Relaxed crystal structures

GaGe3N5 (P63/mmc), relaxed in r2SCAN:
{"group": "P6_3/mmc", "cell": {"a": 3.078, "c": 27.914}, "sites": [["Ga", "2c", "1/3", "2/3", 0.25], ["Ge", "2a", 0, 0, 0], ["Ge", "4f", "1/3", "2/3", 0.103], ["N", "2d", "1/3", "2/3", 0.75], ["N", "4e", 0, 0, 0.1234], ["N", "4f", "1/3", "2/3", 0.036]]}

GaGe3N5 (P1), relaxed in r2SCAN:
{"group": "P1", "cell": {"a": 5.38, "b": 5.477, "c": 4.502, "alpha": 65.75, "beta": 65.3, "gamma": 79.2}, "sites": [["Ga", "1a", 0.6, 0.2, 0.6], ["Ge", "1a", 0.405, 0.8189, 0.386], ["Ge", "1a", 0.1963, 0.4132, 0.2087], ["Ge", "1a", 0.8088, 0.6057, 0.8153], ["N", "1a", 0.5021, 0.5203, 0.7532], ["N", "1a", 0.9004, 0.3415, 0.1663], ["N", "1a", 0.112, 0.6754, 0.4015], ["N", "1a", 0.3261, 0.1192, 0.4882], ["N", "1a", 0.6743, 0.8919, 0.9472]]}

GaGe3N5 (Pm), relaxed in r2SCAN:
{"group": "Pm", "cell": {"a": 8.084, "b": 3.103, "c": 26.195, "beta": 96.72}, "sites": [["Ga", "1a", 0.4571, 0, 0.7821], ["Ga", "1a", 0.8526, 0, 0.8294], ["Ga", "1b", 0.2126, 0.5, 0.8492], ["Ga", "1b", 0.5867, 0.5, 0.8878], ["Ga", "1b", 0.9782, 0.5, 0.9349], ["Ga", "1a", 0.3232, 0, 0.955], ["Ge", "1a", 0.715, 0, 0.9868], ["Ge", "1a", 0.0787, 0, 0.7489], ["Ge", "1b", 0.7378, 0.5, 0.7176], ["Ge", "1a", 0.2725, 0, 0.6595], ["Ge", "1b", 0.9297, 0.5, 0.6194], ["Ge", "1b", 0.5389, 0.5, 0.5996], ["Ge", "1a", 0.4638, 0, 0.4919], ["Ge", "1a", 0.6689, 0, 0.3962], ["Ge", "1a", 0.8566, 0, 0.5107], ["Ge", "1b", 0.3299, 0.5, 0.3529], ["Ge", "1b", 0.1241, 0.5, 0.4489], ["Ge", "1b", 0.9359, 0.5, 0.3345], ["Ge", "1a", 0.865, 0, 0.2257], ["Ge", "1a", 0.0743, 0, 0.13], ["Ge", "1a", 0.259, 0, 0.2446], ["Ge", "1b", 0.7321, 0.5, 0.0908], ["Ge", "1b", 0.5241, 0.5, 0.183], ["Ge", "1b", 0.339, 0.5, 0.0657], ["N", "1a", 0.2813, 0, 0.7287], ["N", "1a", 0.0907, 0, 0.8202], ["N", "1a", 0.0479, 0, 0.635], ["N", "1a", 0.6773, 0, 0.754], ["N", "1b", 0.7263, 0.5, 0.6471], ["N", "1b", 0.8698, 0.5, 0.5494], ["N", "1b", 0.9633, 0.5, 0.7316], ["N", "1b", 0.3672, 0.5, 0.6394], ["N", "1a", 0.6645, 0, 0.4662], ["N", "1a", 0.5263, 0, 0.5623], ["N", "1a", 0.4457, 0, 0.3715], ["N", "1a", 0.0287, 0, 0.4702], ["N", "1b", 0.1293, 0.5, 0.3794], ["N", "1b", 0.2749, 0.5, 0.283], ["N", "1b", 0.346, 0.5, 0.4763], ["N", "1b", 0.7664, 0.5, 0.3765], ["N", "1a", 0.0673, 0, 0.2003], ["N", "1a", 0.9195, 0, 0.2967], ["N", "1a", 0.8488, 0, 0.1078], ["N", "1a", 0.4305, 0, 0.2044], ["N", "1b", 0.5279, 0.5, 0.1136], ["N", "1b", 0.6762, 0.5, 0.0207], ["N", "1b", 0.7476, 0.5, 0.2094], ["N", "1b", 0.1696, 0.5, 0.1089], ["N", "1b", 0.4337, 0.5, 0.825], ["N", "1b", 0.8085, 0.5, 0.8654], ["N", "1b", 0.2112, 0.5, 0.922], ["N", "1a", 0.5478, 0, 0.929], ["N", "1a", 0.9188, 0, 0.9658], ["N", "1a", 0.3254, 0, 0.0274]]}

GaGe3N5 (Pm), relaxed in r2SCAN:
{"group": "Pm", "cell": {"a": 7.929, "b": 3.106, "c": 35.504, "beta": 88.27}, "sites": [["Ga", "1a", 0.7294, 0, 0.7702], ["Ga", "1b", 0.3997, 0.5, 0.8102], ["Ga", "1b", -0.0367, 0.5, 0.8312], ["Ga", "1a", 0.6483, 0, 0.8627], ["Ga", "1a", 0.2337, 0, 0.8824], ["Ga", "1b", 0.9086, 0.5, 0.9167], ["Ga", "1b", 0.4882, 0.5, 0.9342], ["Ga", "1a", 0.1708, 0, 0.9762], ["Ge", "1a", 0.124, 0, 0.7643], ["Ge", "1b", 0.4266, 0.5, 0.724], ["Ge", "1a", 0.7531, 0, 0.9818], ["Ge", "1a", 0.9828, 0, 0.6885], ["Ge", "1b", 0.6775, 0.5, 0.6515], ["Ge", "1b", 0.2823, 0.5, 0.6427], ["Ge", "1a", 0.2579, 0, 0.5626], ["Ge", "1a", 0.5124, 0, 0.4909], ["Ge", "1a", 0.6514, 0, 0.5728], ["Ge", "1b", 0.1991, 0.5, 0.4557], ["Ge", "1b", 0.9449, 0.5, 0.5265], ["Ge", "1b", 0.8058, 0.5, 0.444], ["Ge", "1a", 0.7832, 0, 0.3644], ["Ge", "1a", 0.038, 0, 0.2937], ["Ge", "1a", 0.1769, 0, 0.3762], ["Ge", "1b", 0.7247, 0.5, 0.2578], ["Ge", "1b", 0.4696, 0.5, 0.3292], ["Ge", "1b", 0.3313, 0.5, 0.2471], ["Ge", "1a", 0.3058, 0, 0.1681], ["Ge", "1a", 0.5511, 0, 0.0958], ["Ge", "1a", 0.6992, 0, 0.1779], ["Ge", "1b", 0.2459, 0.5, 0.0545], ["Ge", "1b", 0.997, 0.5, 0.1321], ["Ge", "1b", 0.8534, 0.5, 0.054], ["N", "1a", 0.931, 0, 0.7393], ["N", "1b", 0.578, 0.5, 0.765], ["N", "1b", 0.157, 0.5, 0.7933], ["N", "1a", 0.8252, 0, 0.8209], ["N", "1a", 0.4213, 0, 0.8407], ["N", "1b", 0.0877, 0.5, 0.8764], ["N", "1b", 0.6811, 0.5, 0.8927], ["N", "1a", 0.3444, 0, 0.9297], ["N", "1a", 0.9448, 0, 0.9472], ["N", "1a", 0.3088, 0, 0.7334], ["N", "1b", 0.6346, 0.5, 0.975], ["N", "1a", 0.8479, 0, 0.0268], ["N", "1a", 0.78, 0, 0.6658], ["N", "1b", 0.4677, 0.5, 0.6735], ["N", "1b", 0.653, 0.5, 0.6008], ["N", "1b", 0.0936, 0.5, 0.6744], ["N", "1a", 0.472, 0, 0.5422], ["N", "1a", 0.2831, 0, 0.6147], ["N", "1a", 0.304, 0, 0.4701], ["N", "1a", 0.8378, 0, 0.5413], ["N", "1b", 0.9841, 0.5, 0.4757], ["N", "1b", 0.1779, 0.5, 0.4045], ["N", "1b", 0.1493, 0.5, 0.55], ["N", "1b", 0.621, 0.5, 0.4769], ["N", "1a", 0.9986, 0, 0.345], ["N", "1a", 0.8032, 0, 0.4163], ["N", "1a", 0.8308, 0, 0.272], ["N", "1a", 0.3635, 0, 0.3446], ["N", "1b", 0.5101, 0.5, 0.2784], ["N", "1b", 0.6999, 0.5, 0.2065], ["N", "1b", 0.676, 0.5, 0.3515], ["N", "1b", 0.1471, 0.5, 0.28], ["N", "1a", 0.5175, 0, 0.1474], ["N", "1a", 0.3277, 0, 0.2197], ["N", "1a", 0.3563, 0, 0.069], ["N", "1a", 0.8878, 0, 0.1468], ["N", "1b", 1.0403, 0.5, 0.0815], ["N", "1b", 0.2019, 0.5, 0.004], ["N", "1b", 0.1992, 0.5, 0.1555], ["N", "1b", 0.6653, 0.5, 0.0848]]}

GaGe3N5 (Pnma), relaxed in r2SCAN:
{"group": "Pnma", "cell": {"a": 14.387, "b": 3.084, "c": 10.034}, "sites": [["Ga", "4c", 0.2626, 0.25, 0.6462], ["Ge", "4c", 0.3442, 0.25, 0.9356], ["Ge", "4c", 0.1279, 0.25, 0.9092], ["Ge", "4c", 0.05, 0.25, 0.2118], ["N", "4c", 0.2394, 0.25, 0.8285], ["N", "4c", 0.4395, 0.25, 0.8106], ["N", "4c", 0.155, 0.25, 0.5361], ["N", "4c", 0.1561, 0.25, 0.0949], ["N", "4c", 0.9405, 0.25, 0.1214]]}

GaGe3N5 (P-6), relaxed in r2SCAN:
{"group": "P-6", "cell": {"a": 11.247, "c": 3.104}, "sites": [["Ga", "3j", 0.4234, 0.8527, 0], ["Ge", "3j", 0.1648, 0.2896, 0], ["Ge", "3k", 0.5797, 0.1401, 0.5], ["Ge", "3k", 0.8328, 0.7051, 0.5], ["N", "3j", 0.9759, 0.2136, 0], ["N", "3j", 0.2408, 0.4782, 0], ["N", "3j", 0.5364, 0.0384, 0], ["N", "3k", 0.7489, 0.5146, 0.5], ["N", "3k", 0.0219, 0.7841, 0.5]]}

GaGe3N5 (C2/m), relaxed in r2SCAN:
{"group": "C2/m", "cell": {"a": 19.075, "b": 3.109, "c": 8.078, "beta": 103.65}, "sites": [["Ga", "4i", 0.0187, 0, 0.189], ["Ge", "4i", 0.1466, 0.5, 0.4019], ["Ge", "4i", 0.2874, 0.5, 0.2454], ["Ge", "4i", 0.1302, 0.5, 1.0046], ["N", "4i", 0.0729, 0, 0.978], ["N", "4i", 0.1896, 0.5, 0.2174], ["N", "4i", 0.0504, 0.5, 0.3032], ["N", "4i", 0.3269, 0.5, 0.475], ["N", "4i", 0.1841, 0.5, 0.8452]]}

GaGe3N5 (Pm), no spin, relaxed in r2SCAN:
{"group": "Pm", "cell": {"a": 8.062, "b": 3.1, "c": 26.255, "beta": 96.69}, "sites": [["Ga", "1a", 0.4571, 0, 0.7821], ["Ga", "1a", 0.8407, 0, 0.8232], ["Ga", "1b", 0.2036, 0.5, 0.8465], ["Ga", "1b", 0.5784, 0.5, 0.8871], ["Ge", "1b", 0.9633, 0.5, 0.9289], ["Ga", "1a", 0.3118, 0, 0.9553], ["Ge", "1a", 0.7054, 0, 0.9867], ["Ge", "1a", 0.0768, 0, 0.7469], ["Ga", "1b", 0.7304, 0.5, 0.719], ["Ge", "1a", 0.2731, 0, 0.6594], ["Ge", "1b", 0.9267, 0.5, 0.6213], ["Ge", "1b", 0.541, 0.5, 0.5999], ["Ge", "1a", 0.4664, 0, 0.4923], ["Ge", "1a", 0.6737, 0, 0.3975], ["Ge", "1a", 0.8613, 0, 0.5119], ["Ge", "1b", 0.3347, 0.5, 0.3538], ["Ge", "1b", 0.1269, 0.5, 0.449], ["Ge", "1b", 0.9386, 0.5, 0.3352], ["Ge", "1a", 0.8689, 0, 0.2266], ["Ge", "1a", 0.0804, 0, 0.1314], ["Ge", "1a", 0.2639, 0, 0.2456], ["Ge", "1b", 0.7385, 0.5, 0.0921], ["Ge", "1b", 0.5277, 0.5, 0.1831], ["Ge", "1b", 0.3421, 0.5, 0.0664], ["N", "1a", 0.2843, 0, 0.7291], ["N", "1a", 0.0842, 0, 0.8208], ["N", "1a", 0.0471, 0, 0.6368], ["N", "1a", 0.6775, 0, 0.7614], ["N", "1b", 0.7242, 0.5, 0.6469], ["N", "1b", 0.8776, 0.5, 0.5499], ["N", "1b", 0.9648, 0.5, 0.7337], ["N", "1b", 0.3657, 0.5, 0.6387], ["N", "1a", 0.6685, 0, 0.4668], ["N", "1a", 0.5242, 0, 0.5618], ["N", "1a", 0.4513, 0, 0.3705], ["N", "1a", 0.0298, 0, 0.4692], ["N", "1b", 0.1322, 0.5, 0.3791], ["N", "1b", 0.2808, 0.5, 0.2833], ["N", "1b", 0.3503, 0.5, 0.4741], ["N", "1b", 0.7688, 0.5, 0.3763], ["N", "1a", 0.0715, 0, 0.2008], ["N", "1a", 0.9218, 0, 0.2967], ["N", "1a", 0.8557, 0, 0.1067], ["N", "1a", 0.4321, 0, 0.2034], ["N", "1b", 0.5321, 0.5, 0.1133], ["N", "1b", 0.6861, 0.5, 0.0212], ["N", "1b", 0.7526, 0.5, 0.2077], ["N", "1b", 0.1732, 0.5, 0.1091], ["N", "1b", 0.4269, 0.5, 0.8269], ["N", "1b", 0.8092, 0.5, 0.8677], ["N", "1b", 0.1936, 0.5, 0.9222], ["N", "1a", 0.5393, 0, 0.9301], ["N", "1a", 0.9137, 0, 0.9622], ["N", "1a", 0.3274, 0, 0.0275]]}

GaGe3N5 (Pm), no spin, relaxed in r2SCAN:
{"group": "Pm", "cell": {"a": 7.926, "b": 3.102, "c": 35.504, "beta": 88.25}, "sites": [["Ga", "1a", 0.7294, 0, 0.7702], ["Ga", "1b", 0.3972, 0.5, 0.8096], ["Ga", "1b", -0.0287, 0.5, 0.8295], ["Ga", "1a", 0.6514, 0, 0.8622], ["Ga", "1a", 0.2356, 0, 0.8803], ["Ga", "1b", 0.9104, 0.5, 0.9156], ["Ga", "1b", 0.4927, 0.5, 0.9341], ["Ge", "1a", 0.1701, 0, 0.9734], ["Ga", "1a", 0.126, 0, 0.7652], ["Ge", "1b", 0.4271, 0.5, 0.7243], ["Ge", "1a", 0.753, 0, 0.9827], ["Ge", "1a", 0.9824, 0, 0.6901], ["Ge", "1b", 0.6812, 0.5, 0.6512], ["Ge", "1b", 0.2829, 0.5, 0.6441], ["Ge", "1a", 0.2547, 0, 0.5639], ["Ge", "1a", 0.509, 0, 0.4915], ["Ge", "1a", 0.6483, 0, 0.5729], ["Ge", "1b", 0.1963, 0.5, 0.4561], ["Ge", "1b", 0.9425, 0.5, 0.5269], ["Ge", "1b", 0.8025, 0.5, 0.4446], ["Ge", "1a", 0.7801, 0, 0.365], ["Ge", "1a", 0.0347, 0, 0.2941], ["Ge", "1a", 0.1734, 0, 0.3765], ["Ge", "1b", 0.7215, 0.5, 0.258], ["Ge", "1b", 0.4668, 0.5, 0.3295], ["Ge", "1b", 0.328, 0.5, 0.2476], ["Ge", "1a", 0.3019, 0, 0.1687], ["Ge", "1a", 0.5463, 0, 0.0958], ["Ge", "1a", 0.6944, 0, 0.178], ["Ge", "1b", 0.2399, 0.5, 0.0549], ["Ge", "1b", 0.9935, 0.5, 0.1326], ["Ge", "1b", 0.8492, 0.5, 0.0544], ["N", "1a", 0.9247, 0, 0.7398], ["N", "1b", 0.5775, 0.5, 0.7677], ["N", "1b", 0.1628, 0.5, 0.7964], ["N", "1a", 0.8265, 0, 0.8235], ["N", "1a", 0.4245, 0, 0.8435], ["N", "1b", 0.0889, 0.5, 0.8785], ["N", "1b", 0.6796, 0.5, 0.8957], ["N", "1a", 0.338, 0, 0.9327], ["N", "1a", 0.9509, 0, 0.9491], ["N", "1a", 0.3165, 0, 0.7334], ["N", "1b", 0.633, 0.5, 0.9771], ["N", "1a", 0.8527, 0, 0.0273], ["N", "1a", 0.7878, 0, 0.6634], ["N", "1b", 0.4723, 0.5, 0.6733], ["N", "1b", 0.6523, 0.5, 0.6002], ["N", "1b", 0.0952, 0.5, 0.6756], ["N", "1a", 0.4678, 0, 0.5422], ["N", "1a", 0.2829, 0, 0.6152], ["N", "1a", 0.3031, 0, 0.469], ["N", "1a", 0.8323, 0, 0.5401], ["N", "1b", 0.9814, 0.5, 0.4756], ["N", "1b", 0.1764, 0.5, 0.4042], ["N", "1b", 0.1475, 0.5, 0.5497], ["N", "1b", 0.6155, 0.5, 0.4761], ["N", "1a", 0.9951, 0, 0.3448], ["N", "1a", 0.8017, 0, 0.4162], ["N", "1a", 0.8301, 0, 0.2707], ["N", "1a", 0.358, 0, 0.3436], ["N", "1b", 0.5072, 0.5, 0.2783], ["N", "1b", 0.697, 0.5, 0.206], ["N", "1b", 0.6749, 0.5, 0.3506], ["N", "1b", 0.1417, 0.5, 0.2791], ["N", "1a", 0.5124, 0, 0.1469], ["N", "1a", 0.3267, 0, 0.2195], ["N", "1a", 0.3544, 0, 0.0665], ["N", "1a", 0.8813, 0, 0.1456], ["N", "1b", 1.0373, 0.5, 0.0815], ["N", "1b", 0.1947, 0.5, 0.002], ["N", "1b", 0.1969, 0.5, 0.1548], ["N", "1b", 0.658, 0.5, 0.0837]]}

GaGe3N5 (Pm), no spin, relaxed in r2SCAN:
{"group": "Pm", "cell": {"a": 7.908, "b": 3.106, "c": 17.925, "beta": 99.72}, "sites": [["Ga", "1b", 0.4307, 0.5, 0.8681], ["Ga", "1a", 0.1329, 0, 0.7451], ["Ga", "1b", 0.8374, 0.5, 0.8191], ["Ga", "1a", 0.5234, 0, 0.7329], ["Ge", "1a", 0.1439, 0, 0.9378], ["Ge", "1a", 0.7399, 0, 0.958], ["Ge", "1a", 0.4653, 0, 0.3331], ["Ge", "1a", 0.6404, 0, 0.1819], ["Ge", "1a", 0.8628, 0, 0.3443], ["Ge", "1b", 0.2985, 0.5, 0.0994], ["Ge", "1b", 0.1253, 0.5, 0.2568], ["Ge", "1b", 0.9095, 0.5, 0.1001], ["Ge", "1b", 0.7911, 0.5, 0.6512], ["Ge", "1a", 0.3103, 0, 0.5833], ["Ge", "1b", 0.9756, 0.5, 0.5017], ["Ge", "1b", 0.5719, 0.5, 0.4925], ["N", "1a", 0.2734, 0, 0.8566], ["N", "1a", 0.9064, 0, 0.8871], ["N", "1b", 0.6138, 0.5, 0.954], ["N", "1a", 0.8912, 0, 0.0452], ["N", "1a", 0.6502, 0, 0.2844], ["N", "1a", 0.545, 0, 0.4351], ["N", "1a", 0.4237, 0, 0.122], ["N", "1a", 0.0214, 0, 0.2801], ["N", "1b", 0.1231, 0.5, 0.1544], ["N", "1b", 0.2006, 0.5, -0.0058], ["N", "1b", 0.3453, 0.5, 0.3069], ["N", "1b", 0.743, 0.5, 0.1585], ["N", "1a", 0.2979, 0, 0.6832], ["N", "1b", 0.9809, 0.5, 0.7377], ["N", "1b", 0.5869, 0.5, 0.7953], ["N", "1a", 0.6904, 0, 0.671], ["N", "1a", 0.0954, 0, 0.525], ["N", "1b", 0.7901, 0.5, 0.5491], ["N", "1b", 0.8917, 0.5, 0.3996], ["N", "1b", 0.4139, 0.5, 0.5564]]}

GaGe3N5 (P63/m), relaxed in r2SCAN:
{"group": "P6_3/m", "cell": {"a": 15.533, "c": 3.106}, "sites": [["Ga", "6h", 0.1818, 0.5647, 0.75], ["Ge", "6h", 0.0332, 0.3766, 0.25], ["Ge", "6h", 0.0979, 0.2092, 0.25], ["Ge", "6h", 0.2593, 0.4375, 0.25], ["N", "6h", 0.1295, 0.3396, 0.25], ["N", "6h", 0.1113, 0.5105, 0.25], ["N", "6h", 0.9612, 0.1399, 0.25], ["N", "6h", 0.3289, 0.3709, 0.25], ["N", "6h", 0.2904, 0.5211, 0.75]]}

GaGe3N5 (C2/m), relaxed in r2SCAN:
{"group": "C2/m", "cell": {"a": 19.189, "b": 3.083, "c": 8.342, "beta": 105.6}, "sites": [["Ge", "4i", 0.025, 0, 0.1698], ["Ge", "4i", 0.1548, 0.5, 0.3943], ["Ge", "4i", 0.2905, 0.5, 0.2518], ["Ga", "4i", 0.1326, 0.5, -0.0027], ["N", "4i", 0.0667, 0, 0.98], ["N", "4i", 0.1922, 0.5, 0.2163], ["N", "4i", 0.0527, 0.5, 0.2887], ["N", "4i", 0.3266, 0.5, 0.4828], ["N", "4i", 0.1785, 0.5, 0.8269]]}

Ga3Ge6N11 (Cm), no spin, relaxed in r2SCAN:
{"group": "Cm", "cell": {"a": 20.388, "b": 3.109, "c": 8.072, "beta": 110.78}, "sites": [["Ga", "2a", 0.3179, 0, 0.6555], ["Ga", "2a", 0.2296, 0.5, 0.8753], ["Ga", "2a", 0.4133, 0.5, 0.4539], ["Ge", "2a", 0.3724, 0, 0.0726], ["Ge", "2a", 0.2682, 0, 0.248], ["Ge", "2a", 0.1484, 0, 0.3731], ["Ge", "2a", 0.1022, 0.5, 0.9959], ["Ge", "2a", 0.0637, 0.5, 0.5851], ["Ge", "2a", 0.4558, 0.5, 0.8716], ["N", "2a", 0.2441, 0, 0.441], ["N", "2a", 0.3696, 0, 0.308], ["N", "2a", 0.1204, 0, 0.1281], ["N", "2a", 0.2872, 0, 0.8603], ["N", "2a", 0.1313, 0.5, 0.8068], ["N", "2a", 0.0041, 0.5, 0.8881], ["N", "2a", 0.2488, 0.5, 0.1232], ["N", "2a", 0.1188, 0.5, 0.445], ["N", "2a", 0.3784, 0.5, 0.6582], ["N", "2a", 0.418, 0.5, 0.0523], ["N", "2a", 0.5113, 0.5, 0.537]]}

GaGe3N5 (P21), relaxed in r2SCAN:
{"group": "P2_1", "cell": {"a": 5.398, "b": 5.134, "c": 8.424, "beta": 108.54}, "sites": [["Ga", "2a", 0.464, 0, 0.6064], ["Ge", "2a", 0.2688, 0.0051, 0.1991], ["Ge", "2a", 0.6643, -0.0001, -0.0007], ["Ge", "2a", 0.8727, 0.0059, 0.3958], ["N", "2a", 0.0651, 0.4248, 0.8052], ["N", "2a", 0.3135, 0.3565, 0.1931], ["N", "2a", 0.4614, 0.3841, 0.6018], ["N", "2a", 0.6284, 0.3553, 0.9656], ["N", "2a", 0.8734, 0.3558, 0.4355]]}

GaGe3N5 (Pna21), relaxed in r2SCAN:
{"group": "Pna2_1", "cell": {"a": 5.495, "b": 15.9, "c": 5.087}, "sites": [["Ga", "4a", 0.1579, 0.1968, 0], ["Ge", "4a", 0.1594, 0.4013, 0.0045], ["Ge", "4a", 0.1612, 0.0021, 0.0052], ["Ge", "4a", 0.1894, 0.8014, 0.0107], ["N", "4a", 0.1106, 0.2209, 0.6373], ["N", "4a", 0.1457, 0.9824, 0.6478], ["N", "4a", 0.1629, 0.5976, 0.5855], ["N", "4a", 0.1883, 0.8007, 0.6388], ["N", "4a", 0.2218, 0.4046, 0.649]]}
